Relaxed structures from a DFT study of interstitial H at the single Shockley stacking fault (3,1) on (0001) in SiC (P63mc); 4H polytype

They can include metastable forms, forms that only their symmetry keeps from distorting, and reference structures, such as a clean host or a free molecule. Many lattices were held, and may come from another functional. Learned potentials proposed many of the starting structures, and made any amorphous part.

A periodic cell with the fault and a point defect at one site (144 C, 1 H and 144 Si atoms, charge +1), relaxed in r2SCAN:
289
Lattice="9.2277 -5.3276 0 0 10.6552 0 -1.538 -0.8879 30.2142" pbc="T T T"
C 4.607 -2.659 1.888
C 7.682 -2.633 1.875
C -0.011 0.007 1.881
C 3.068 0.004 1.893
C 6.146 0.007 1.889
C 1.536 2.669 1.891
C 4.611 2.668 1.894
C 7.685 2.664 1.891
C -0.004 5.329 1.894
C 3.068 5.331 1.889
C 6.121 5.32 1.875
C 1.531 7.998 1.893
Si 7.637 -4.409 2.289
Si 3.069 -1.771 2.516
Si 6.135 -1.76 2.508
Si 1.543 0.902 2.514
Si 4.609 0.892 2.515
Si 7.686 0.887 2.517
Si 6.151 3.542 2.518
Si 0.009 3.559 2.519
Si 3.075 3.557 2.517
Si 1.533 6.219 2.515
Si 4.592 6.223 2.508
Si -0.009 8.87 2.514
H 8.459 -4.872 3.724
C 3.077 -1.776 4.403
C 6.162 -1.78 4.394
C 1.535 0.891 4.41
C 4.617 0.883 4.403
C 7.693 0.887 4.405
C 6.152 3.547 4.409
C 0.005 3.555 4.409
C 3.079 3.551 4.405
C 1.545 6.216 4.403
C 4.624 6.21 4.394
C -0.003 8.881 4.41
C 7.739 -4.468 4.472
Si 6.136 -3.541 5.018
Si 1.543 -0.89 5.05
Si 4.615 -0.891 5.04
Si 7.696 -0.884 5.044
Si 3.086 1.774 5.043
Si 6.152 1.765 5.044
Si 1.548 4.446 5.044
Si 4.614 4.434 5.044
Si 0.007 7.096 5.043
Si 3.08 7.105 5.04
Si 0.055 1.82 5.107
Si 7.68 4.372 5.106
C 6.173 -3.564 6.905
C 1.544 -0.891 6.937
C 4.623 -0.895 6.928
C 7.699 -0.89 6.931
C 3.084 1.771 6.932
C 6.158 1.771 6.933
C 1.546 4.438 6.933
C 4.621 4.434 6.931
C 0.009 7.099 6.932
C 3.087 7.1 6.928
C 0.017 1.78 6.964
C 7.695 4.424 6.963
Si 7.701 -4.446 7.571
Si 3.085 -1.781 7.563
Si 6.163 -1.78 7.555
Si 1.555 0.882 7.576
Si 4.622 0.881 7.562
Si 7.697 0.886 7.564
Si 3.082 3.547 7.564
Si 6.15 3.54 7.577
Si 0.009 3.561 7.577
Si 1.548 6.213 7.563
Si 4.623 6.209 7.555
Si 0.014 8.868 7.576
C 7.697 -4.443 9.446
C 3.084 -1.78 9.443
C 6.16 -1.783 9.437
C 4.621 0.883 9.443
C 7.697 0.885 9.444
C 3.083 3.548 9.444
C 1.547 6.213 9.444
C 4.625 6.213 9.437
C 1.548 0.884 9.451
C 6.156 3.546 9.451
C 0.007 3.553 9.452
C 0.009 8.874 9.451
Si 4.622 -2.667 10.078
Si 7.697 -2.666 10.082
Si 0.008 -0.004 10.084
Si 3.085 -0.005 10.083
Si 6.159 -0.004 10.078
Si 1.546 2.662 10.084
Si 4.619 2.658 10.084
Si 7.696 2.659 10.084
Si 0.008 5.328 10.084
Si 3.085 5.325 10.078
Si 6.158 5.324 10.082
Si 1.548 7.988 10.083
C 4.62 -2.667 11.966
C 7.695 -2.666 11.969
C 0.005 -0.002 11.97
C 3.082 -0.003 11.97
C 6.158 -0.004 11.966
C 1.544 2.662 11.97
C 4.619 2.66 11.97
C 7.695 2.661 11.97
C 0.006 5.327 11.97
C 3.083 5.325 11.966
C 6.157 5.325 11.969
C 1.545 7.989 11.97
Si 7.695 -4.442 12.597
Si 3.082 -1.779 12.597
Si 6.157 -1.778 12.596
Si 1.544 0.886 12.597
Si 4.62 0.884 12.597
Si 7.695 0.885 12.597
Si 0.005 3.55 12.597
Si 3.082 3.55 12.597
Si 6.157 3.549 12.597
Si 1.545 6.213 12.597
Si 4.619 6.214 12.596
Si 0.006 8.877 12.597
C 7.694 -4.441 14.48
C 3.081 -1.777 14.481
C 6.156 -1.777 14.48
C 1.542 0.886 14.48
C 4.619 0.886 14.48
C 7.694 0.886 14.48
C 0.004 3.55 14.48
C 3.08 3.551 14.48
C 6.156 3.55 14.48
C 1.543 6.214 14.48
C 4.618 6.214 14.48
C 0.004 8.878 14.481
Si 6.156 -3.553 15.107
Si 1.542 -0.889 15.107
Si 4.618 -0.889 15.108
Si 7.694 -0.889 15.107
Si 0.004 1.775 15.107
Si 3.08 1.775 15.107
Si 6.156 1.775 15.108
Si 1.542 4.438 15.107
Si 4.618 4.439 15.108
Si 7.694 4.438 15.107
Si 0.004 7.102 15.107
Si 3.08 7.102 15.108
C 6.154 -3.552 16.993
C 1.541 -0.888 16.993
C 4.617 -0.888 16.993
C 7.692 -0.888 16.993
C 0.003 1.776 16.993
C 3.079 1.776 16.993
C 6.155 1.776 16.993
C 1.541 4.44 16.993
C 4.617 4.44 16.993
C 7.692 4.44 16.993
C 0.003 7.103 16.993
C 3.079 7.103 16.993
Si 4.616 -2.664 17.622
Si 7.692 -2.664 17.622
Si 0.002 0 17.622
Si 3.078 0 17.622
Si 6.154 0 17.623
Si 1.54 2.664 17.622
Si 4.616 2.664 17.622
Si 7.692 2.664 17.622
Si 0.002 5.328 17.622
Si 3.078 5.328 17.622
Si 6.154 5.328 17.623
Si 1.54 7.991 17.622
C 4.614 -2.663 19.515
C 7.69 -2.663 19.514
C 0 0.001 19.514
C 3.076 0.001 19.514
C 6.152 0.001 19.515
C 1.538 2.664 19.514
C 4.614 2.664 19.515
C 7.69 2.664 19.514
C 0 5.328 19.515
C 3.076 5.328 19.515
C 6.152 5.328 19.515
C 1.538 7.992 19.515
Si 6.152 -3.551 20.141
Si 1.538 -0.887 20.141
Si 4.614 -0.887 20.141
Si 7.69 -0.887 20.141
Si 0 1.777 20.141
Si 3.076 1.777 20.141
Si 6.152 1.776 20.141
Si 1.538 4.44 20.141
Si 4.614 4.44 20.141
Si 7.69 4.44 20.141
Si 0 7.104 20.141
Si 3.076 7.104 20.141
C 6.15 -3.55 22.036
C 1.536 -0.887 22.035
C 4.612 -0.887 22.035
C 7.688 -0.887 22.035
C -0.002 1.777 22.035
C 3.074 1.777 22.035
C 6.15 1.777 22.035
C 1.536 4.441 22.035
C 4.612 4.441 22.035
C 7.688 4.441 22.035
C -0.002 7.105 22.035
C 3.074 7.105 22.035
Si 4.612 -2.662 22.655
Si 7.688 -2.662 22.655
Si -0.002 0.001 22.655
Si 3.074 0.001 22.654
Si 6.15 0.001 22.654
Si 1.536 2.665 22.654
Si 4.612 2.665 22.655
Si 7.688 2.665 22.655
Si -0.002 5.329 22.654
Si 3.073 5.329 22.655
Si 6.15 5.329 22.655
Si 1.536 7.993 22.654
C 4.61 -2.662 24.546
C 7.686 -2.662 24.546
C -0.003 0.002 24.546
C 3.072 0.002 24.545
C 6.148 0.002 24.545
C 1.534 2.666 24.545
C 4.61 2.665 24.546
C 7.686 2.666 24.546
C -0.004 5.33 24.545
C 3.072 5.33 24.546
C 6.148 5.33 24.546
C 1.534 7.994 24.545
Si 7.686 -4.437 25.169
Si 3.071 -1.773 25.169
Si 6.148 -1.773 25.17
Si 1.535 0.89 25.17
Si 4.61 0.889 25.17
Si 7.686 0.89 25.17
Si -0.003 3.554 25.17
Si 3.072 3.554 25.17
Si 6.148 3.554 25.17
Si 1.533 6.218 25.169
Si 4.61 6.218 25.169
Si -0.004 8.882 25.17
C 7.685 -4.436 27.07
C 3.07 -1.772 27.068
C 6.147 -1.773 27.069
C 1.534 0.892 27.069
C 4.609 0.889 27.069
C 7.685 0.89 27.069
C -0.003 3.556 27.069
C 3.071 3.554 27.069
C 6.147 3.554 27.07
C 1.532 6.219 27.068
C 4.608 6.219 27.069
C -0.005 8.883 27.069
Si 4.607 -2.658 27.68
Si 7.687 -2.659 27.681
Si -0.003 0.004 27.682
Si 3.071 0.003 27.686
Si 6.147 0.003 27.686
Si 1.534 2.667 27.686
Si 4.608 2.664 27.681
Si 7.686 2.665 27.682
Si -0.005 5.331 27.686
Si 3.068 5.331 27.68
Si 6.146 5.331 27.679
Si 1.533 7.995 27.685
C 4.605 -2.656 29.575
C 7.689 -2.657 29.576
C -0.002 0.005 29.578
C 3.07 0.004 29.581
C 6.147 0.004 29.581
C 1.533 2.667 29.581
C 4.608 2.662 29.576
C 7.685 2.665 29.578
C -0.006 5.332 29.581
C 3.065 5.333 29.575
C 6.145 5.333 29.584
C 1.532 7.996 29.58
Si 3.068 -3.547 30.202
Si 6.147 -3.53 30.176
Si -1.533 -0.889 30.182
Si 1.534 -0.885 30.206
Si 4.608 -0.88 30.205
Si 7.686 -0.882 30.207
Si -0.003 1.781 30.204
Si 3.069 1.778 30.207
Si 6.147 1.777 30.204
Si 1.529 4.442 30.205
Si 4.593 4.435 30.177
Si -0.004 7.106 30.206

A periodic cell with the fault and a point defect at one site (144 C, 1 H and 144 Si atoms, charge +1), relaxed in r2SCAN:
289
Lattice="9.2277 -5.3276 0 0 10.6552 0 -1.538 -0.8879 30.2142" pbc="T T T"
C 4.622 -2.663 1.891
C 7.695 -2.659 1.893
C 0.011 0.004 1.893
C 3.091 0.008 1.884
C 6.184 -0.007 1.876
C 1.543 2.669 1.89
C 4.624 2.694 1.875
C 7.699 2.668 1.888
C 0.011 5.331 1.889
C 3.083 5.329 1.894
C 6.161 5.334 1.889
C 1.548 7.997 1.893
Si 4.67 0.92 2.304
Si 7.697 -4.436 2.515
Si 3.088 -1.786 2.514
Si 6.156 -1.785 2.518
Si 1.536 0.902 2.513
Si 7.714 0.895 2.508
Si 0.003 3.556 2.516
Si 3.07 3.559 2.518
Si 6.171 3.567 2.508
Si 1.546 6.219 2.515
Si 4.62 6.215 2.516
Si 0.01 8.884 2.516
H 3.836 0.431 3.734
C 7.688 -4.446 4.403
C 3.081 -1.775 4.41
C 6.154 -1.782 4.409
C 1.542 0.891 4.41
C 7.681 0.881 4.394
C 6.142 3.546 4.394
C -0.001 3.55 4.405
C 3.073 3.556 4.408
C 1.533 6.216 4.403
C 4.613 6.214 4.405
C 0.001 8.879 4.403
C 4.565 0.859 4.461
Si 6.153 -3.563 5.044
Si 1.534 -0.891 5.05
Si 7.691 -0.895 5.043
Si -0.009 1.774 5.043
Si 6.17 1.785 5.018
Si 1.529 4.445 5.044
Si 4.609 4.443 5.043
Si 7.69 4.435 5.04
Si -0.003 7.104 5.04
Si 3.07 7.096 5.043
Si 4.627 -0.958 5.105
Si 3.023 1.821 5.104
C 6.147 -3.558 6.933
C 1.533 -0.892 6.937
C 7.684 -0.895 6.931
C -0.007 1.77 6.932
C 6.131 1.763 6.904
C 1.531 4.437 6.933
C 4.606 4.436 6.931
C 7.682 4.432 6.928
C -0.01 7.099 6.928
C 3.068 7.098 6.932
C 4.61 -0.904 6.962
C 3.061 1.779 6.962
Si 7.683 -4.447 7.563
Si 3.063 -1.788 7.576
Si 6.155 -1.788 7.577
Si 1.522 0.881 7.576
Si 4.604 0.881 7.571
Si 7.681 0.88 7.555
Si -0.005 3.546 7.564
Si 6.141 3.547 7.555
Si 3.068 3.559 7.577
Si 1.529 6.212 7.563
Si 4.607 6.212 7.564
Si -0.008 8.873 7.562
C 7.685 -4.446 9.443
C 4.609 0.884 9.446
C 7.681 0.885 9.437
C -0.005 3.547 9.444
C 6.145 3.544 9.437
C 1.531 6.212 9.443
C 4.608 6.212 9.444
C -0.006 8.875 9.443
C 3.069 -1.782 9.451
C 6.15 -1.782 9.451
C 1.53 0.883 9.451
C 3.07 3.551 9.451
Si 4.609 -2.669 10.084
Si 7.687 -2.67 10.084
Si -0.007 -0.006 10.083
Si 3.069 -0.005 10.084
Si 6.148 -0.005 10.082
Si 1.532 2.661 10.084
Si 4.609 2.661 10.082
Si 7.684 2.659 10.078
Si -0.007 5.324 10.077
Si 3.07 5.327 10.084
Si 6.146 5.322 10.077
Si 1.53 7.986 10.083
C 4.611 -2.667 11.97
C 7.687 -2.668 11.97
C -0.004 -0.004 11.97
C 3.073 -0.003 11.97
C 6.148 -0.003 11.969
C 1.534 2.661 11.97
C 4.61 2.661 11.969
C 7.685 2.66 11.966
C -0.005 5.325 11.966
C 3.072 5.326 11.97
C 6.148 5.323 11.966
C 1.533 7.988 11.97
Si 7.686 -4.444 12.597
Si 3.072 -1.779 12.597
Si 6.149 -1.779 12.597
Si 1.534 0.885 12.597
Si 4.611 0.885 12.597
Si 7.686 0.885 12.596
Si -0.004 3.549 12.597
Si 3.073 3.549 12.597
Si 6.149 3.548 12.596
Si 1.533 6.213 12.597
Si 4.611 6.212 12.597
Si -0.004 8.876 12.597
C 7.687 -4.442 14.481
C 3.074 -1.778 14.481
C 6.15 -1.778 14.481
C 1.536 0.886 14.481
C 4.612 0.886 14.481
C 7.688 0.886 14.48
C 3.074 3.55 14.481
C 6.15 3.55 14.48
C -0.002 3.55 14.481
C 1.536 6.213 14.481
C 4.612 6.213 14.481
C -0.002 8.877 14.481
Si 6.15 -3.554 15.108
Si 1.536 -0.89 15.108
Si 4.612 -0.89 15.108
Si 7.688 -0.89 15.108
Si -0.002 1.774 15.108
Si 3.074 1.774 15.108
Si 6.15 1.774 15.108
Si 1.536 4.438 15.108
Si 4.612 4.438 15.108
Si 7.688 4.438 15.108
Si -0.002 7.102 15.108
Si 3.074 7.101 15.108
C 6.152 -3.553 16.993
C 1.538 -0.889 16.993
C 4.614 -0.889 16.993
C 7.69 -0.889 16.993
C 0 1.775 16.993
C 3.076 1.775 16.993
C 6.152 1.775 16.993
C 1.538 4.439 16.993
C 4.614 4.439 16.993
C 7.69 4.439 16.993
C 0 7.103 16.993
C 3.076 7.103 16.993
Si 4.614 -2.665 17.623
Si 7.69 -2.664 17.623
Si 0 -0.001 17.623
Si 3.076 -0.001 17.623
Si 6.152 -0.001 17.623
Si 1.538 2.663 17.623
Si 4.614 2.663 17.623
Si 7.69 2.663 17.623
Si 0 5.327 17.623
Si 3.076 5.327 17.623
Si 6.152 5.327 17.623
Si 1.538 7.991 17.623
C 4.615 -2.664 19.515
C 7.691 -2.664 19.515
C 0.001 0 19.515
C 3.077 0 19.515
C 6.153 0 19.515
C 1.539 2.664 19.515
C 4.615 2.664 19.515
C 7.691 2.664 19.515
C 0.001 5.327 19.515
C 3.077 5.327 19.515
C 6.153 5.328 19.515
C 1.539 7.991 19.515
Si 6.153 -3.552 20.141
Si 1.539 -0.888 20.141
Si 4.615 -0.888 20.141
Si 7.691 -0.888 20.141
Si 0.001 1.776 20.141
Si 3.077 1.776 20.141
Si 6.153 1.776 20.141
Si 1.539 4.44 20.141
Si 4.615 4.44 20.141
Si 7.691 4.44 20.141
Si 0.002 7.103 20.141
Si 3.077 7.104 20.141
C 6.154 -3.551 22.036
C 1.54 -0.887 22.036
C 4.616 -0.887 22.036
C 7.692 -0.887 22.036
C 0.003 1.776 22.036
C 3.078 1.776 22.036
C 6.154 1.776 22.036
C 1.541 4.44 22.036
C 4.616 4.44 22.036
C 7.692 4.44 22.036
C 0.003 7.104 22.036
C 3.078 7.104 22.036
Si 4.617 -2.663 22.655
Si 7.692 -2.663 22.655
Si 0.003 0.001 22.655
Si 3.079 0.001 22.655
Si 6.155 0.001 22.655
Si 1.541 2.664 22.655
Si 4.617 2.665 22.655
Si 7.693 2.664 22.655
Si 0.003 5.328 22.655
Si 3.079 5.328 22.655
Si 6.155 5.328 22.655
Si 1.541 7.992 22.655
C 4.618 -2.663 24.546
C 7.694 -2.663 24.546
C 0.004 0.001 24.546
C 3.08 0.001 24.546
C 6.156 0.001 24.546
C 1.542 2.665 24.546
C 4.618 2.665 24.546
C 7.694 2.665 24.546
C 0.004 5.329 24.546
C 3.08 5.329 24.546
C 6.156 5.329 24.546
C 1.542 7.993 24.546
Si 7.694 -4.438 25.17
Si 3.08 -1.775 25.17
Si 6.157 -1.775 25.17
Si 1.542 0.89 25.17
Si 4.619 0.89 25.169
Si 7.695 0.89 25.17
Si 0.004 3.554 25.17
Si 3.08 3.554 25.17
Si 6.157 3.554 25.17
Si 1.543 6.217 25.17
Si 4.618 6.216 25.17
Si 0.005 8.881 25.17
C 7.695 -4.437 27.069
C 3.082 -1.774 27.07
C 6.158 -1.774 27.069
C 1.544 0.891 27.07
C 4.621 0.891 27.069
C 7.697 0.892 27.068
C 0.005 3.555 27.069
C 3.082 3.555 27.069
C 6.159 3.555 27.068
C 1.544 6.218 27.069
C 4.62 6.216 27.069
C 0.006 8.882 27.069
Si 4.621 -2.664 27.681
Si 7.696 -2.661 27.686
Si 0.005 0.003 27.683
Si 3.083 0.003 27.68
Si 6.161 0.003 27.681
Si 1.542 2.669 27.681
Si 4.622 2.669 27.681
Si 7.697 2.667 27.686
Si 0.007 5.331 27.686
Si 3.082 5.33 27.686
Si 6.159 5.33 27.686
Si 1.544 7.993 27.683
C 4.622 -2.665 29.576
C 7.697 -2.661 29.581
C 0.005 0.004 29.579
C 3.086 0.005 29.583
C 6.165 0.005 29.575
C 1.542 2.671 29.576
C 4.625 2.671 29.575
C 7.698 2.668 29.581
C 0.008 5.332 29.581
C 3.083 5.331 29.581
C 6.16 5.331 29.581
C 1.545 7.992 29.579
Si 3.083 -3.551 30.204
Si 6.161 -3.55 30.207
Si -1.532 -0.885 30.206
Si 1.537 -0.889 30.184
Si 4.636 -0.893 30.178
Si 0.006 1.781 30.204
Si 3.084 1.796 30.178
Si 6.162 1.781 30.202
Si -1.527 4.442 30.204
Si 1.545 4.445 30.207
Si 4.622 4.447 30.204
Si 0.006 7.106 30.206

A periodic cell with the fault and a point defect at one site (144 C, 1 H and 144 Si atoms, charge +1), relaxed in r2SCAN:
289
Lattice="9.2277 -5.3276 0 0 10.6552 0 -1.538 -0.8879 30.2142" pbc="T T T"
H 2.498 2.038 1.728
C 1.581 2.655 1.849
C 4.625 -2.658 1.891
C 7.711 -2.671 1.889
C -0.025 -0.02 1.888
C 3.064 0.001 1.899
C 6.152 -0.001 1.892
C 7.69 2.65 1.891
C 4.607 2.673 1.897
C 0.018 5.306 1.89
C 6.151 5.326 1.892
C 3.084 5.359 1.887
C 1.539 7.992 1.892
Si 7.679 -4.446 2.525
Si 3.082 -1.787 2.523
Si 6.16 -1.773 2.521
Si 4.622 0.885 2.531
Si 7.692 0.877 2.521
Si 6.162 3.55 2.522
Si -0.015 3.554 2.541
Si 1.54 6.224 2.524
Si 4.629 6.231 2.523
Si -0.007 8.856 2.523
Si 1.484 0.769 2.576
Si 3.141 3.646 2.561
C 7.69 -4.443 4.406
C 3.08 -1.779 4.406
C 6.158 -1.779 4.404
C 1.534 0.881 4.419
C 4.617 0.885 4.407
C 7.695 0.882 4.404
C 0.015 3.541 4.403
C 6.156 3.548 4.405
C 3.079 3.557 4.415
C 1.541 6.214 4.406
C 4.618 6.215 4.406
C 0.001 8.874 4.406
Si 6.154 -3.553 5.046
Si 4.618 -0.893 5.045
Si 7.691 -0.89 5.043
Si 3.084 1.772 5.044
Si 6.157 1.773 5.044
Si 7.692 4.435 5.046
Si 0.001 7.099 5.046
Si 3.08 7.101 5.046
Si 1.54 -0.906 5.055
Si -0.007 1.769 5.054
Si 1.541 4.446 5.051
Si 4.628 4.444 5.052
C 6.154 -3.555 6.932
C 1.54 -0.892 6.935
C 4.616 -0.891 6.93
C 7.694 -0.893 6.928
C 0.001 1.773 6.934
C 3.076 1.774 6.927
C 6.155 1.772 6.93
C 1.539 4.437 6.933
C 4.617 4.437 6.934
C 7.692 4.437 6.932
C 0.002 7.1 6.931
C 3.078 7.1 6.932
Si 7.69 -4.444 7.564
Si 3.08 -1.78 7.563
Si 6.154 -1.779 7.561
Si 1.54 0.885 7.563
Si 4.616 0.885 7.56
Si 7.692 0.884 7.561
Si 0.002 3.549 7.564
Si 3.078 3.549 7.562
Si 6.155 3.548 7.563
Si 1.539 6.214 7.564
Si 4.616 6.214 7.563
Si 0 8.875 7.564
C 7.691 -4.442 9.443
C 3.078 -1.779 9.443
C 6.154 -1.778 9.441
C 1.54 0.886 9.442
C 4.615 0.886 9.44
C 7.691 0.885 9.441
C 0.002 3.549 9.443
C 3.078 3.549 9.442
C 6.154 3.549 9.443
C 1.54 6.213 9.443
C 4.616 6.213 9.443
C 0.002 8.877 9.443
Si 4.616 -2.666 10.079
Si 7.691 -2.666 10.078
Si 0.001 -0.002 10.078
Si 3.078 -0.002 10.078
Si 6.153 -0.002 10.077
Si 1.54 2.662 10.078
Si 4.616 2.661 10.078
Si 7.691 2.661 10.078
Si 0.001 5.325 10.078
Si 3.078 5.325 10.078
Si 6.153 5.325 10.079
Si 1.54 7.989 10.079
C 4.616 -2.666 11.967
C 7.691 -2.666 11.967
C 0.002 -0.002 11.967
C 3.077 -0.002 11.966
C 6.153 -0.002 11.966
C 1.539 2.662 11.967
C 4.615 2.662 11.966
C 7.691 2.662 11.966
C 0.001 5.325 11.966
C 3.077 5.325 11.966
C 6.153 5.325 11.967
C 1.54 7.989 11.967
Si 7.691 -4.442 12.594
Si 3.077 -1.778 12.593
Si 6.153 -1.778 12.593
Si 1.54 0.886 12.594
Si 4.615 0.886 12.593
Si 7.691 0.886 12.593
Si 0.001 3.55 12.594
Si 3.077 3.55 12.593
Si 6.153 3.55 12.593
Si 1.539 6.214 12.593
Si 4.615 6.213 12.593
Si 0.001 8.877 12.593
C 7.691 -4.441 14.478
C 3.077 -1.777 14.478
C 6.153 -1.777 14.478
C 1.539 0.887 14.478
C 4.615 0.887 14.478
C 7.691 0.887 14.478
C 0.001 3.55 14.478
C 3.077 3.55 14.478
C 6.153 3.55 14.478
C 1.539 6.214 14.478
C 4.615 6.214 14.478
C 0.001 8.878 14.478
Si 6.153 -3.553 15.104
Si 1.539 -0.889 15.104
Si 4.615 -0.889 15.104
Si 7.691 -0.889 15.104
Si 0.001 1.775 15.105
Si 3.077 1.775 15.104
Si 6.153 1.775 15.104
Si 1.539 4.439 15.105
Si 4.615 4.439 15.104
Si 7.691 4.439 15.104
Si 0.001 7.102 15.104
Si 3.077 7.102 15.104
C 6.152 -3.552 16.991
C 1.538 -0.888 16.991
C 4.614 -0.888 16.991
C 7.69 -0.888 16.991
C 0 1.775 16.991
C 3.076 1.775 16.991
C 6.152 1.776 16.991
C 1.538 4.439 16.991
C 4.614 4.439 16.991
C 7.69 4.439 16.991
C 0 7.103 16.991
C 3.076 7.103 16.991
Si 4.614 -2.664 17.62
Si 7.689 -2.664 17.62
Si 0 -0.001 17.62
Si 3.076 0 17.62
Si 6.152 0 17.62
Si 1.538 2.663 17.62
Si 4.614 2.663 17.62
Si 7.69 2.663 17.62
Si 0 5.327 17.62
Si 3.076 5.327 17.62
Si 6.151 5.327 17.62
Si 1.538 7.991 17.62
C 4.612 -2.664 19.513
C 7.688 -2.664 19.513
C -0.001 0 19.513
C 3.074 0 19.513
C 6.15 0 19.513
C 1.536 2.663 19.513
C 4.612 2.663 19.513
C 7.688 2.664 19.513
C -0.002 5.327 19.513
C 3.074 5.327 19.513
C 6.15 5.327 19.513
C 1.536 7.991 19.513
Si 6.15 -3.552 20.139
Si 1.536 -0.888 20.139
Si 4.612 -0.888 20.139
Si 7.688 -0.888 20.139
Si -0.002 1.775 20.139
Si 3.074 1.775 20.139
Si 6.15 1.776 20.139
Si 1.536 4.439 20.139
Si 4.612 4.439 20.139
Si 7.688 4.439 20.139
Si -0.002 7.103 20.139
Si 3.074 7.103 20.139
C 6.149 -3.552 22.034
C 1.536 -0.888 22.034
C 4.611 -0.888 22.034
C 7.687 -0.888 22.034
C -0.002 1.775 22.034
C 3.074 1.775 22.034
C 6.149 1.776 22.034
C 1.536 4.44 22.034
C 4.611 4.439 22.034
C 7.687 4.439 22.034
C -0.002 7.103 22.034
C 3.073 7.103 22.034
Si 4.611 -2.664 22.653
Si 7.687 -2.664 22.652
Si -0.002 0 22.653
Si 3.073 0 22.654
Si 6.149 0 22.653
Si 1.536 2.664 22.653
Si 4.612 2.663 22.653
Si 7.687 2.663 22.653
Si -0.002 5.328 22.653
Si 3.074 5.328 22.653
Si 6.149 5.327 22.653
Si 1.536 7.991 22.653
C 4.611 -2.664 24.545
C 7.687 -2.664 24.545
C -0.002 -0.001 24.545
C 3.074 0 24.546
C 6.149 0 24.545
C 1.536 2.664 24.545
C 4.612 2.663 24.546
C 7.687 2.663 24.545
C -0.002 5.328 24.545
C 3.074 5.328 24.545
C 6.149 5.327 24.545
C 1.536 7.991 24.546
Si 7.687 -4.44 25.166
Si 3.073 -1.776 25.17
Si 6.148 -1.775 25.166
Si 1.536 0.888 25.168
Si 4.611 0.888 25.17
Si 7.687 0.888 25.169
Si -0.002 3.553 25.166
Si 3.075 3.552 25.168
Si 6.15 3.551 25.169
Si 1.536 6.216 25.169
Si 4.611 6.216 25.169
Si -0.002 8.878 25.168
C 7.687 -4.439 27.066
C 3.074 -1.775 27.072
C 6.146 -1.773 27.065
C 1.536 0.889 27.07
C 4.611 0.889 27.072
C 7.687 0.888 27.069
C -0.002 3.554 27.066
C 3.077 3.554 27.067
C 6.15 3.552 27.07
C 1.536 6.216 27.07
C 4.613 6.217 27.069
C -0.002 8.878 27.069
Si 4.612 -2.663 27.685
Si 7.682 -2.66 27.668
Si -0.003 -0.002 27.676
Si 3.074 0.001 27.687
Si 6.15 0.001 27.686
Si 1.539 2.669 27.674
Si 4.613 2.665 27.685
Si 7.688 2.663 27.685
Si -0.002 5.33 27.683
Si 3.076 5.33 27.684
Si 6.149 5.328 27.684
Si 1.536 7.992 27.685
C 4.613 -2.662 29.582
C 7.675 -2.654 29.565
C -0.006 0.003 29.578
C 3.073 0.002 29.587
C 6.151 0.001 29.582
C 1.537 2.671 29.574
C 4.613 2.666 29.582
C 7.688 2.664 29.58
C -0.001 5.33 29.58
C 3.077 5.331 29.58
C 6.15 5.329 29.58
C 1.536 7.992 29.582
Si -0.02 1.794 30.123
Si 6.148 -3.553 30.201
Si 3.077 -3.549 30.207
Si 1.534 -0.891 30.202
Si 4.614 -0.887 30.208
Si 7.689 -0.883 30.201
Si 3.078 1.781 30.202
Si 6.151 1.775 30.207
Si 1.539 4.45 30.199
Si 4.612 4.441 30.207
Si 7.683 4.437 30.199
Si -0.002 7.105 30.208
